Relaxed surfaces of Fe5B3 (I4/mcm)

Miller indices refer to the conventional cell with roughly a = 5.3 Å, c = 10.0 Å. A slab's termination, or an adsorbate's site, needn't be the most stable one. Unless it was free, the lattice is the bulk crystal's, which may come from another functional.

A (001) slab (24 B and 40 Fe atoms, net moment 90.7 μB), relaxed in r2SCAN:
64
Lattice="7.6039 0 0 0 7.6039 0 0 0 24.062" pbc="T T F"
B 0 0 7.515
B 3.802 0 7.515
Fe 5.703 0.503 8.128
Fe 0.525 1.855 8.135
Fe 3.277 1.855 8.135
Fe 5.703 3.221 8.128
Fe 1.901 4.383 8.128
Fe 4.327 5.749 8.135
Fe 7.079 5.749 8.135
Fe 1.901 7.101 8.128
B 1.901 1.024 9.508
B 4.818 1.902 9.508
B 6.587 1.902 9.508
B 1.901 2.796 9.485
Fe 0 3.802 9.543
Fe 3.802 3.802 9.543
B 5.703 4.808 9.485
B 1.016 5.702 9.508
B 2.786 5.702 9.508
B 5.703 6.579 9.508
Fe 0 0 9.66
Fe 3.802 0 9.66
Fe 5.703 0.615 11.022
Fe 0.613 1.921 11.011
Fe 3.189 1.921 11.011
Fe 5.703 3.19 11.009
Fe 1.901 4.414 11.009
Fe 4.415 5.682 11.011
Fe 6.991 5.682 11.011
Fe 1.901 6.989 11.022
B 0 0 12.029
B 3.802 0 12.029
B 0 3.802 12.033
B 3.802 3.802 12.033
Fe 1.901 3.187 13.04
Fe 5.703 4.417 13.04
Fe 1.901 0.612 13.052
Fe 4.415 1.881 13.051
Fe 6.991 1.881 13.051
Fe 0.613 5.723 13.051
Fe 3.189 5.723 13.051
Fe 5.703 6.992 13.052
Fe 0 3.802 14.402
Fe 3.802 3.802 14.402
Fe 0 0 14.519
Fe 3.802 0 14.519
B 5.703 1.006 14.577
B 1.016 1.9 14.554
B 2.786 1.9 14.554
B 5.703 2.778 14.554
B 1.901 4.826 14.554
B 4.818 5.704 14.554
B 6.587 5.704 14.554
B 1.901 6.598 14.577
Fe 1.901 0.581 15.934
Fe 4.327 1.947 15.927
Fe 7.079 1.947 15.927
Fe 1.901 3.299 15.934
Fe 5.703 4.305 15.934
Fe 0.525 5.656 15.927
Fe 3.277 5.656 15.927
Fe 5.703 7.023 15.934
B 0 3.802 16.547
B 3.802 3.802 16.547

A (001) slab with N added as an adsorbate (24 B, 40 Fe and 1 N atoms, net moment 90 μB), relaxed in r2SCAN with the first 34 atoms held:
65
Lattice="7.6039 0 0 0 7.6039 0 0 0 24.062" pbc="T T F"
B 0 0 6.265
B 3.802 0 6.265
Fe 5.703 0.503 6.878
Fe 0.525 1.855 6.885
Fe 3.277 1.855 6.885
Fe 5.703 3.221 6.878
Fe 1.901 4.383 6.878
Fe 4.327 5.749 6.885
Fe 7.079 5.749 6.885
Fe 1.901 7.101 6.878
B 1.901 2.796 8.235
B 5.703 4.808 8.235
B 1.901 1.024 8.258
B 4.818 1.902 8.258
B 6.587 1.902 8.258
Fe 0 3.802 8.293
Fe 3.802 3.802 8.293
B 1.016 5.702 8.258
B 2.786 5.702 8.258
B 5.703 6.579 8.258
Fe 0 0 8.41
Fe 3.802 0 8.41
Fe 5.703 0.615 9.772
Fe 0.613 1.921 9.761
Fe 3.189 1.921 9.761
Fe 5.703 3.19 9.759
Fe 1.901 4.414 9.759
Fe 4.415 5.682 9.761
Fe 6.991 5.682 9.761
Fe 1.901 6.989 9.772
B 0 0 10.779
B 3.802 0 10.779
B 0 3.802 10.783
B 3.802 3.802 10.783
Fe 1.887 0.617 11.795
Fe 4.418 1.896 11.793
Fe 6.993 1.888 11.803
Fe 1.898 3.188 11.798
Fe 5.705 4.416 11.798
Fe 0.61 5.716 11.804
Fe 3.185 5.708 11.793
Fe 5.717 6.987 11.795
Fe 3.802 0 13.2
Fe 0 3.802 13.168
Fe 3.802 3.802 13.185
Fe 0 0 13.284
B 5.723 1.012 13.302
B 1.017 1.881 13.326
B 2.781 1.916 13.295
B 5.692 2.775 13.318
B 1.911 4.828 13.318
B 4.822 5.688 13.295
B 6.586 5.723 13.326
B 1.881 6.592 13.302
Fe 1.986 0.541 14.687
Fe 4.308 1.875 14.716
Fe 7.073 1.943 14.683
Fe 1.899 3.303 14.692
Fe 5.705 4.301 14.692
Fe 0.53 5.661 14.682
Fe 3.295 5.729 14.716
Fe 5.618 7.063 14.687
N 3.802 0 15.216
B 0 3.801 15.302
B 3.801 3.803 15.276

A (001) slab with O added as an adsorbate (24 B, 40 Fe and 1 O atoms, net moment 91.4 μB), relaxed in r2SCAN with the first 34 atoms held:
65
Lattice="7.6039 0 0 0 7.6039 0 0 0 24.062" pbc="T T F"
B 0 0 6.265
B 3.802 0 6.265
Fe 5.703 0.503 6.878
Fe 0.525 1.855 6.885
Fe 3.277 1.855 6.885
Fe 5.703 3.221 6.878
Fe 1.901 4.383 6.878
Fe 4.327 5.749 6.885
Fe 7.079 5.749 6.885
Fe 1.901 7.101 6.878
B 1.901 2.796 8.235
B 5.703 4.808 8.235
B 1.901 1.024 8.258
B 4.818 1.902 8.258
B 6.587 1.902 8.258
Fe 0 3.802 8.293
Fe 3.802 3.802 8.293
B 1.016 5.702 8.258
B 2.786 5.702 8.258
B 5.703 6.579 8.258
Fe 0 0 8.41
Fe 3.802 0 8.41
Fe 5.703 0.615 9.772
Fe 0.613 1.921 9.761
Fe 3.189 1.921 9.761
Fe 5.703 3.19 9.759
Fe 1.901 4.414 9.759
Fe 4.415 5.682 9.761
Fe 6.991 5.682 9.761
Fe 1.901 6.989 9.772
B 0 0 10.779
B 3.802 0 10.779
B 0 3.802 10.783
B 3.802 3.802 10.783
Fe 1.912 0.613 11.797
Fe 4.405 1.893 11.811
Fe 6.982 1.887 11.795
Fe 1.917 3.194 11.8
Fe 5.69 4.413 11.806
Fe 0.616 5.715 11.789
Fe 3.203 5.714 11.82
Fe 5.694 6.99 11.793
Fe 0.005 3.796 13.137
Fe 0.004 0 13.233
Fe 3.805 3.818 13.227
B 5.704 1.013 13.314
B 1.015 1.89 13.282
B 2.788 1.895 13.299
B 5.694 2.785 13.313
B 1.901 4.816 13.289
B 4.827 5.719 13.32
B 6.588 5.698 13.304
B 1.896 6.599 13.298
Fe 3.802 7.594 13.286
Fe 0.546 5.648 14.645
Fe 1.885 0.573 14.674
Fe 4.331 1.927 14.681
Fe 7.082 1.951 14.655
Fe 1.886 3.268 14.671
Fe 5.754 4.306 14.73
Fe 5.766 7.064 14.662
Fe 3.193 5.719 14.779
B 0.037 3.796 15.3
B 3.744 3.718 15.568
O 4.256 4.747 16.221
